Relaxed structures from a DFT study of Ga on Si's site at the antiphase boundary on (110) in SiC (F-43m)

They can include metastable forms and reference structures, such as a clean host or a free molecule. Learned potentials proposed many of the starting structures, and made any amorphous part.

A guest at one site (C176GaSi175, charge -1), relaxed in r2SCAN:
352
Lattice="6.1609 -8.7129 0 6.1609 8.7129 0 0 0 34.0665" pbc="T T T"
Si 4.625 -6.329 0.677
Si 7.701 -6.345 0.669
C 6.162 -5.24 0.678
Si 1.54 -1.97 0.668
Si 4.619 -1.973 0.666
Si 7.701 -1.976 0.678
Si 10.783 -1.973 0.666
C 3.088 -0.893 0.659
C 6.162 -0.883 0.675
C 9.241 -0.884 0.675
Si 4.617 2.384 0.677
Si 7.701 2.385 0.676
C 3.079 3.473 0.678
C 6.161 3.474 0.676
C 9.242 3.474 0.676
C 6.153 7.82 0.659
C 1.54 1.23 2.113
Si 6.171 -8.506 2.208
Si 3.08 -4.142 2.225
Si 6.149 -4.146 2.236
Si 9.253 -4.146 2.236
C 7.701 -3.062 2.206
C 4.613 -3.047 2.195
Si 3.071 0.207 2.208
Si 6.157 0.211 2.224
Si 9.246 0.211 2.224
C 4.619 1.297 2.205
C 7.701 1.296 2.205
C 10.783 1.297 2.205
Si 6.162 4.571 2.225
C 4.628 5.666 2.195
C 7.701 5.658 2.202
Si 4.62 -6.311 3.74
Ga 7.701 -6.33 3.735
Si 1.54 -1.962 3.738
Si 4.614 -1.965 3.737
Si 7.701 -1.973 3.739
Si 10.789 -1.965 3.737
Si 4.622 2.402 3.74
Si 7.701 2.39 3.739
C 6.074 -5.177 3.778
C 3.079 -0.879 3.773
C 6.161 -0.884 3.774
C 9.242 -0.884 3.774
C 3.167 3.535 3.778
C 6.174 3.474 3.775
C 9.228 3.474 3.775
C 6.163 7.834 3.773
Si 6.169 -8.505 5.34
Si 3.079 -4.138 5.324
Si 6.147 -4.137 5.316
Si 9.256 -4.138 5.316
C 7.701 -3.062 5.253
C 4.61 -3.045 5.262
Si 3.072 0.208 5.341
Si 6.157 0.215 5.324
Si 9.246 0.215 5.324
C 4.619 1.294 5.253
C 7.701 1.293 5.253
C 10.783 1.294 5.253
Si 6.162 4.575 5.324
C 4.631 5.668 5.262
C 7.701 5.657 5.255
C 1.54 1.23 5.351
Si 4.625 -6.336 6.771
Si 7.701 -6.342 6.788
Si 1.54 -1.978 6.78
Si 4.622 -1.981 6.784
Si 7.701 -1.983 6.772
Si 10.781 -1.981 6.784
Si 4.617 2.377 6.771
Si 7.701 2.377 6.772
C 6.16 -5.241 6.908
C 3.09 -0.901 6.927
C 6.162 -0.888 6.91
C 9.24 -0.888 6.91
C 3.081 3.472 6.908
C 6.161 3.469 6.908
C 9.242 3.469 6.908
C 6.151 7.812 6.927
C 6.163 -4.561 8.401
C 3.079 -0.199 8.404
C 6.161 -0.2 8.397
C 9.241 -0.2 8.397
C 3.078 4.152 8.401
C 6.16 4.155 8.397
C 9.243 4.155 8.397
C 6.162 8.514 8.404
Si 4.626 -3.467 8.523
Si 7.701 -3.465 8.52
Si 1.54 0.905 8.535
Si 4.619 0.895 8.521
Si 7.701 0.894 8.52
Si 10.783 0.895 8.521
Si 4.615 5.246 8.523
Si 7.701 5.249 8.521
Si 6.163 -5.659 9.975
Si 3.08 -1.298 9.974
Si 6.161 -1.301 9.971
Si 9.242 -1.301 9.971
Si 3.078 3.054 9.975
Si 6.16 3.056 9.971
Si 9.242 3.056 9.971
Si 6.162 7.415 9.974
C 4.62 -2.382 10.053
C 7.701 -2.382 10.052
C 1.54 1.974 10.072
C 4.621 1.974 10.053
C 7.701 1.975 10.051
C 10.782 1.974 10.053
C 4.621 6.331 10.053
C 7.701 6.331 10.053
C 6.161 -4.56 11.532
C 3.081 -0.205 11.535
C 6.161 -0.204 11.53
C 9.241 -0.204 11.53
C 3.081 4.153 11.532
C 6.161 4.152 11.53
C 9.241 4.152 11.53
C 6.161 8.508 11.535
Si 4.621 -3.473 11.561
Si 7.701 -3.473 11.56
Si 1.54 0.882 11.57
Si 4.62 0.883 11.561
Si 7.701 0.883 11.559
Si 10.782 0.883 11.561
Si 4.621 5.24 11.561
Si 7.701 5.24 11.56
Si 6.161 -5.653 13.079
C 4.621 -2.385 13.1
C 7.701 -2.385 13.099
Si 3.081 -1.297 13.079
Si 6.161 -1.297 13.077
Si 9.241 -1.297 13.077
C 1.54 1.972 13.106
C 4.621 1.972 13.099
C 7.701 1.972 13.098
C 10.782 1.972 13.099
Si 3.08 3.06 13.079
Si 6.161 3.06 13.077
Si 9.242 3.06 13.077
C 4.621 6.328 13.1
C 7.701 6.328 13.1
Si 6.161 7.416 13.079
C 6.161 -4.562 14.627
Si 4.621 -3.473 14.629
Si 7.701 -3.472 14.629
C 3.08 -0.206 14.628
C 6.161 -0.206 14.626
C 9.241 -0.206 14.626
Si 1.54 0.884 14.632
Si 4.621 0.884 14.629
Si 7.701 0.884 14.628
Si 10.782 0.884 14.629
C 3.08 4.151 14.627
C 6.161 4.15 14.626
C 9.241 4.15 14.626
Si 4.621 5.24 14.629
Si 7.701 5.24 14.629
C 6.161 8.507 14.628
Si 6.161 -5.652 16.167
C 4.621 -2.385 16.17
C 7.701 -2.385 16.17
Si 3.08 -1.296 16.167
Si 6.161 -1.296 16.166
Si 9.241 -1.296 16.166
C 1.54 1.972 16.172
C 4.621 1.972 16.17
C 7.701 1.972 16.169
C 10.782 1.972 16.17
Si 3.08 3.061 16.167
Si 6.161 3.061 16.166
Si 9.241 3.061 16.166
C 4.621 6.328 16.17
C 7.701 6.328 16.17
Si 6.161 7.417 16.167
C 6.161 -4.562 17.714
Si 4.621 -3.473 17.704
Si 7.701 -3.473 17.704
C 3.08 -0.206 17.714
C 6.161 -0.206 17.713
C 9.241 -0.206 17.713
Si 1.54 0.884 17.705
Si 4.621 0.884 17.704
Si 7.701 0.884 17.704
Si 10.782 0.884 17.704
C 3.08 4.151 17.713
C 6.161 4.15 17.713
C 9.241 4.15 17.713
Si 4.621 5.24 17.704
Si 7.701 5.24 17.704
C 6.161 8.507 17.714
C 4.621 -2.385 19.24
C 7.701 -2.385 19.24
C 1.54 1.971 19.24
C 4.621 1.971 19.24
C 7.701 1.971 19.24
C 10.782 1.971 19.24
C 4.621 6.328 19.24
C 7.701 6.327 19.24
Si 6.161 -5.653 19.255
Si 3.08 -1.297 19.255
Si 6.161 -1.297 19.255
Si 9.241 -1.297 19.255
Si 3.08 3.059 19.255
Si 6.161 3.059 19.255
Si 9.241 3.059 19.255
Si 6.161 7.416 19.255
C 6.161 -4.561 20.808
Si 4.621 -3.474 20.772
Si 7.701 -3.474 20.772
C 3.08 -0.205 20.808
C 6.161 -0.205 20.808
C 9.241 -0.205 20.808
Si 1.54 0.882 20.772
Si 4.621 0.882 20.772
Si 7.701 0.882 20.772
Si 10.782 0.882 20.772
C 3.081 4.152 20.808
C 6.161 4.152 20.808
C 9.241 4.152 20.808
Si 4.621 5.239 20.772
Si 7.701 5.239 20.772
C 6.161 8.508 20.808
C 4.621 -2.383 22.285
C 7.701 -2.383 22.285
C 1.54 1.973 22.285
C 4.621 1.973 22.285
C 7.701 1.973 22.285
C 10.782 1.973 22.285
C 4.621 6.33 22.285
C 7.701 6.33 22.285
Si 6.161 -5.657 22.36
Si 3.081 -1.301 22.36
Si 6.161 -1.301 22.36
Si 9.242 -1.301 22.36
Si 3.08 3.055 22.36
Si 6.161 3.055 22.36
Si 9.241 3.055 22.36
Si 6.161 7.412 22.36
Si 4.621 -3.464 23.811
Si 7.701 -3.464 23.811
Si 1.54 0.892 23.81
Si 4.621 0.892 23.811
Si 7.701 0.892 23.811
Si 10.782 0.892 23.811
Si 4.621 5.249 23.811
Si 7.701 5.248 23.811
C 6.161 -4.558 23.939
C 3.081 -0.202 23.939
C 6.161 -0.202 23.939
C 9.242 -0.202 23.939
C 3.081 4.154 23.939
C 6.161 4.154 23.939
C 9.242 4.154 23.939
C 6.161 8.511 23.939
C 6.161 -5.246 25.425
C 3.081 -0.89 25.424
C 6.161 -0.89 25.425
C 9.241 -0.89 25.425
C 3.08 3.466 25.425
C 6.161 3.466 25.425
C 9.242 3.466 25.425
C 6.161 7.822 25.424
Si 4.621 -6.34 25.558
Si 7.701 -6.34 25.556
Si 1.54 -1.984 25.558
Si 4.621 -1.984 25.558
Si 7.701 -1.984 25.558
Si 10.782 -1.984 25.558
Si 4.621 2.373 25.558
Si 7.701 2.373 25.558
Si 6.161 -8.504 27.008
Si 3.081 -4.148 27.009
Si 6.161 -4.147 27.009
Si 9.241 -4.147 27.009
Si 3.08 0.209 27.007
Si 6.161 0.209 27.009
Si 9.242 0.209 27.009
Si 6.161 4.565 27.009
C 4.621 -3.065 27.078
C 7.701 -3.065 27.079
C 1.54 1.291 27.075
C 4.621 1.291 27.079
C 7.701 1.291 27.08
C 10.782 1.291 27.079
C 4.621 5.648 27.078
C 7.701 5.647 27.078
Si 4.621 -6.331 28.597
Si 7.701 -6.331 28.593
C 6.161 -5.243 28.555
Si 1.54 -1.975 28.596
Si 4.621 -1.974 28.596
Si 7.701 -1.974 28.598
Si 10.782 -1.974 28.596
C 3.081 -0.888 28.554
C 6.161 -0.887 28.557
C 9.242 -0.887 28.557
Si 4.62 2.382 28.597
Si 7.701 2.382 28.598
C 3.08 3.469 28.555
C 6.161 3.469 28.556
C 9.242 3.469 28.556
C 6.161 7.825 28.554
Si 6.161 -8.508 30.112
Si 3.081 -4.151 30.114
Si 6.161 -4.151 30.114
Si 9.241 -4.151 30.114
C 4.621 -3.063 30.123
C 7.701 -3.062 30.126
Si 3.08 0.205 30.111
Si 6.161 0.206 30.115
Si 9.242 0.206 30.115
C 1.54 1.293 30.116
C 4.621 1.294 30.125
C 7.701 1.294 30.126
C 10.782 1.294 30.125
Si 6.161 4.562 30.114
C 7.701 5.649 30.124
C 4.621 5.65 30.123
C 6.162 -5.242 31.65
C 3.081 -0.886 31.647
C 3.08 3.471 31.65
C 6.16 7.826 31.648
Si 4.622 -6.331 31.666
Si 7.701 -6.332 31.655
Si 1.54 -1.975 31.664
Si 4.621 -1.976 31.664
Si 7.701 -1.975 31.668
Si 10.781 -1.976 31.664
C 6.161 -0.885 31.653
C 9.241 -0.885 31.653
Si 4.619 2.382 31.666
Si 7.701 2.382 31.666
C 6.161 3.471 31.652
C 9.242 3.471 31.652
Si 6.164 -8.506 33.198
Si 3.082 -4.151 33.203
Si 6.163 -4.155 33.206
Si 9.239 -4.155 33.206
C 4.624 -3.066 33.193
C 7.701 -3.063 33.198
Si 3.078 0.206 33.198
Si 6.16 0.207 33.205
Si 9.242 0.207 33.205
C 1.54 1.297 33.174
C 4.621 1.295 33.197
C 7.701 1.296 33.198
C 10.782 1.295 33.197
Si 6.16 4.562 33.203
C 4.617 5.646 33.193
C 7.701 5.648 33.194

A guest at one site (C176GaSi175, charge -1), relaxed in r2SCAN:
352
Lattice="6.1609 -8.7129 0 6.1609 8.7129 0 0 0 34.0665" pbc="T T T"
C 6.161 7.77 0.585
Si 4.608 -6.324 0.681
Si 7.714 -6.324 0.681
C 6.161 -5.239 0.677
Si 1.53 -1.972 0.658
Si 4.616 -1.97 0.673
Si 7.705 -1.97 0.673
Si 10.792 -1.972 0.658
C 3.079 -0.882 0.677
C 6.161 -0.883 0.677
C 9.242 -0.882 0.677
Si 4.621 2.391 0.674
Si 7.7 2.391 0.674
C 3.089 3.49 0.667
C 6.161 3.48 0.675
C 9.233 3.49 0.667
Ga 6.161 -8.506 2.228
Si 6.161 -4.151 2.222
Si 3.074 -4.141 2.223
Si 9.248 -4.141 2.223
C 4.62 -3.059 2.206
C 7.701 -3.059 2.206
Si 3.082 0.226 2.222
Si 6.161 0.214 2.222
Si 9.24 0.226 2.222
C 4.634 1.298 2.206
C 7.687 1.298 2.206
C 1.628 1.36 2.205
C 10.694 1.36 2.205
Si 6.161 4.575 2.223
C 4.623 5.66 2.207
C 7.699 5.66 2.207
Si 4.608 -6.324 3.728
Si 7.714 -6.324 3.728
Si 4.616 -1.969 3.738
Si 7.705 -1.969 3.738
Si 4.621 2.391 3.736
Si 7.7 2.391 3.736
C 6.161 -5.242 3.775
Si 1.531 -1.972 3.756
Si 10.791 -1.973 3.756
C 3.079 -0.884 3.776
C 6.161 -0.885 3.776
C 9.243 -0.884 3.776
C 3.088 3.486 3.786
C 6.161 3.477 3.778
C 9.234 3.486 3.786
C 6.161 7.765 3.877
Si 6.161 -8.514 5.333
Si 3.08 -4.146 5.333
Si 6.161 -4.147 5.32
Si 9.242 -4.146 5.333
C 4.621 -3.063 5.256
C 7.701 -3.063 5.256
Si 3.076 0.214 5.321
Si 6.161 0.213 5.322
Si 9.245 0.214 5.321
C 1.539 1.295 5.253
C 4.621 1.295 5.253
C 7.701 1.295 5.253
C 10.782 1.295 5.253
Si 6.161 4.57 5.33
C 4.612 5.639 5.272
C 7.71 5.639 5.272
Si 4.624 -6.344 6.773
Si 7.697 -6.343 6.773
Si 1.538 -1.979 6.779
Si 4.62 -1.981 6.774
Si 7.702 -1.981 6.773
Si 10.784 -1.979 6.779
Si 4.619 2.374 6.775
Si 7.703 2.374 6.775
C 6.161 -5.246 6.91
C 3.081 -0.888 6.911
C 6.161 -0.888 6.91
C 9.241 -0.888 6.911
C 3.076 3.461 6.916
C 6.161 3.464 6.914
C 9.246 3.461 6.916
C 6.161 7.832 6.934
C 6.161 -4.559 8.397
C 3.079 -0.201 8.398
C 6.161 -0.202 8.397
C 9.242 -0.201 8.398
C 3.08 4.153 8.4
C 6.161 4.155 8.399
C 9.242 4.153 8.4
C 6.161 8.509 8.416
Si 4.621 -3.464 8.521
Si 7.701 -3.464 8.521
Si 1.537 0.892 8.525
Si 4.62 0.892 8.521
Si 7.702 0.892 8.522
Si 10.785 0.892 8.525
Si 4.62 5.25 8.523
Si 7.702 5.25 8.523
Si 6.161 -5.657 9.972
Si 3.08 -1.301 9.973
Si 6.161 -1.302 9.972
Si 9.242 -1.301 9.972
Si 3.08 3.056 9.974
Si 6.161 3.056 9.973
Si 9.242 3.056 9.974
Si 6.161 7.411 9.98
C 4.621 -2.383 10.052
C 7.701 -2.383 10.052
C 1.541 1.975 10.055
C 4.621 1.974 10.052
C 7.701 1.974 10.052
C 10.781 1.975 10.054
C 4.62 6.329 10.056
C 7.701 6.329 10.056
C 6.161 -4.561 11.53
C 3.08 -0.205 11.53
C 6.161 -0.205 11.529
C 9.241 -0.205 11.53
C 3.08 4.151 11.532
C 6.161 4.151 11.531
C 9.241 4.151 11.532
C 6.161 8.508 11.535
Si 4.62 -3.474 11.561
Si 7.701 -3.474 11.561
Si 1.54 0.882 11.562
Si 4.621 0.882 11.561
Si 7.701 0.882 11.561
Si 10.782 0.882 11.562
Si 4.62 5.238 11.563
Si 7.701 5.238 11.563
Si 6.161 -5.654 13.078
C 4.621 -2.385 13.098
C 7.701 -2.385 13.098
Si 3.08 -1.297 13.078
Si 6.161 -1.297 13.077
Si 9.242 -1.297 13.078
C 1.54 1.971 13.1
C 4.621 1.971 13.099
C 7.701 1.971 13.099
C 10.782 1.971 13.1
Si 3.08 3.059 13.079
Si 6.161 3.059 13.078
Si 9.241 3.059 13.079
C 4.621 6.327 13.1
C 7.701 6.327 13.1
Si 6.161 7.416 13.081
C 6.161 -4.563 14.626
Si 4.621 -3.473 14.629
Si 7.701 -3.473 14.629
C 3.08 -0.206 14.626
C 6.161 -0.206 14.625
C 9.241 -0.206 14.626
Si 1.54 0.883 14.63
Si 4.621 0.883 14.629
Si 7.701 0.883 14.629
Si 10.782 0.883 14.63
C 6.161 4.15 14.626
C 3.08 4.15 14.626
C 9.241 4.15 14.626
Si 4.621 5.24 14.63
Si 7.701 5.24 14.63
C 6.161 8.507 14.627
Si 6.161 -5.652 16.167
C 4.621 -2.385 16.169
C 7.701 -2.385 16.169
Si 3.08 -1.296 16.167
Si 6.161 -1.296 16.167
Si 9.241 -1.296 16.167
C 1.54 1.971 16.169
C 4.621 1.971 16.169
C 7.701 1.971 16.169
C 10.782 1.971 16.169
Si 3.08 3.06 16.167
Si 6.161 3.06 16.167
Si 9.241 3.06 16.167
C 4.621 6.328 16.169
C 7.701 6.328 16.17
Si 6.161 7.417 16.168
C 6.161 -4.563 17.712
Si 4.621 -3.473 17.704
Si 7.701 -3.473 17.704
C 3.08 -0.206 17.712
C 6.161 -0.206 17.712
C 9.241 -0.206 17.712
Si 1.54 0.884 17.705
Si 4.621 0.883 17.704
Si 7.701 0.883 17.704
Si 10.782 0.884 17.705
C 3.08 4.15 17.712
C 6.161 4.15 17.713
C 9.241 4.15 17.712
Si 4.621 5.24 17.705
Si 7.701 5.24 17.705
C 6.161 8.507 17.713
C 4.621 -2.385 19.239
C 7.701 -2.385 19.239
C 1.54 1.971 19.239
C 4.621 1.971 19.239
C 7.701 1.971 19.239
C 10.782 1.971 19.239
C 4.621 6.327 19.239
C 7.701 6.327 19.239
Si 6.161 -5.654 19.256
Si 3.08 -1.297 19.256
Si 6.161 -1.297 19.256
Si 9.241 -1.297 19.256
Si 3.08 3.059 19.256
Si 6.161 3.059 19.256
Si 9.241 3.059 19.256
Si 6.161 7.416 19.256
C 6.161 -4.561 20.807
Si 4.621 -3.474 20.773
Si 7.701 -3.474 20.773
C 3.08 -0.205 20.807
C 6.161 -0.205 20.807
C 9.241 -0.205 20.807
Si 1.54 0.882 20.772
Si 4.621 0.882 20.773
Si 7.701 0.882 20.773
Si 10.782 0.882 20.772
C 3.08 4.152 20.807
C 6.161 4.151 20.807
C 9.241 4.152 20.807
Si 4.621 5.239 20.772
Si 7.701 5.239 20.772
C 6.161 8.508 20.807
C 4.621 -2.383 22.285
C 7.701 -2.383 22.285
C 1.54 1.974 22.284
C 4.621 1.973 22.285
C 7.701 1.973 22.285
C 10.782 1.974 22.284
C 4.621 6.33 22.284
C 7.701 6.33 22.284
Si 6.161 -5.657 22.361
Si 3.08 -1.301 22.361
Si 6.161 -1.301 22.361
Si 9.242 -1.301 22.361
Si 3.08 3.055 22.361
Si 6.161 3.055 22.361
Si 9.241 3.055 22.361
Si 6.161 7.412 22.36
Si 4.621 -3.464 23.812
Si 7.701 -3.464 23.812
Si 1.54 0.893 23.811
Si 4.621 0.892 23.812
Si 7.701 0.892 23.812
Si 10.782 0.893 23.811
Si 4.621 5.249 23.811
Si 7.701 5.249 23.811
C 6.161 -4.558 23.938
C 3.08 -0.202 23.938
C 6.161 -0.202 23.939
C 9.242 -0.202 23.938
C 3.08 4.154 23.938
C 6.161 4.154 23.938
C 9.241 4.154 23.938
C 6.161 8.511 23.936
C 6.161 -5.246 25.425
C 3.08 -0.89 25.424
C 6.161 -0.89 25.425
C 9.241 -0.89 25.424
C 3.08 3.466 25.424
C 6.161 3.466 25.424
C 9.242 3.466 25.424
C 6.161 7.823 25.421
Si 4.621 -6.339 25.558
Si 7.701 -6.34 25.558
Si 1.54 -1.983 25.557
Si 4.621 -1.983 25.559
Si 7.701 -1.983 25.559
Si 10.782 -1.983 25.557
Si 4.621 2.373 25.558
Si 7.701 2.373 25.559
Si 6.161 -8.503 27.005
Si 3.08 -4.147 27.009
Si 6.161 -4.147 27.01
Si 9.241 -4.147 27.009
Si 3.08 0.21 27.009
Si 6.161 0.21 27.01
Si 9.242 0.21 27.009
Si 6.161 4.566 27.008
C 4.621 -3.064 27.079
C 7.701 -3.064 27.079
C 1.54 1.292 27.078
C 4.621 1.292 27.079
C 7.701 1.292 27.079
C 10.782 1.292 27.078
C 4.621 5.648 27.076
C 7.701 5.648 27.076
C 6.161 7.826 28.547
Si 4.621 -6.33 28.597
Si 7.701 -6.33 28.597
C 6.161 -5.242 28.556
Si 1.54 -1.974 28.594
Si 4.62 -1.973 28.598
Si 7.701 -1.973 28.598
Si 10.782 -1.974 28.595
C 3.08 -0.887 28.556
C 6.161 -0.886 28.557
C 9.242 -0.887 28.556
Si 4.62 2.383 28.597
Si 7.701 2.383 28.597
C 3.08 3.47 28.554
C 6.161 3.469 28.555
C 9.242 3.47 28.554
Si 6.161 -8.507 30.105
Si 3.081 -4.151 30.114
Si 9.241 -4.151 30.114
Si 6.161 -4.15 30.117
C 4.621 -3.061 30.126
C 7.701 -3.061 30.126
Si 3.079 0.207 30.115
Si 6.161 0.207 30.116
Si 9.243 0.207 30.115
C 1.539 1.295 30.122
C 4.62 1.294 30.125
C 7.701 1.295 30.125
C 10.782 1.295 30.122
Si 6.161 4.563 30.113
C 4.62 5.65 30.121
C 7.702 5.65 30.121
C 3.077 3.469 31.648
C 9.245 3.469 31.648
C 6.161 7.832 31.629
Si 4.623 -6.334 31.668
Si 7.699 -6.334 31.668
C 6.161 -5.241 31.653
Si 1.538 -1.972 31.661
Si 4.62 -1.972 31.667
Si 7.702 -1.972 31.667
Si 10.784 -1.972 31.661
C 3.08 -0.883 31.653
C 6.161 -0.882 31.654
C 9.241 -0.883 31.653
Si 4.619 2.383 31.666
Si 7.702 2.383 31.666
C 6.161 3.471 31.65
Si 6.161 -8.52 33.197
Si 6.161 -4.151 33.206
Si 3.078 -4.148 33.195
Si 9.244 -4.148 33.195
C 4.621 -3.06 33.197
C 7.7 -3.06 33.197
Si 3.076 0.208 33.207
Si 6.161 0.209 33.205
Si 9.245 0.208 33.207
C 1.539 1.296 33.199
C 4.62 1.297 33.199
C 7.701 1.297 33.199
C 10.783 1.296 33.199
Si 6.161 4.567 33.198
C 4.614 5.644 33.183
C 7.708 5.644 33.183
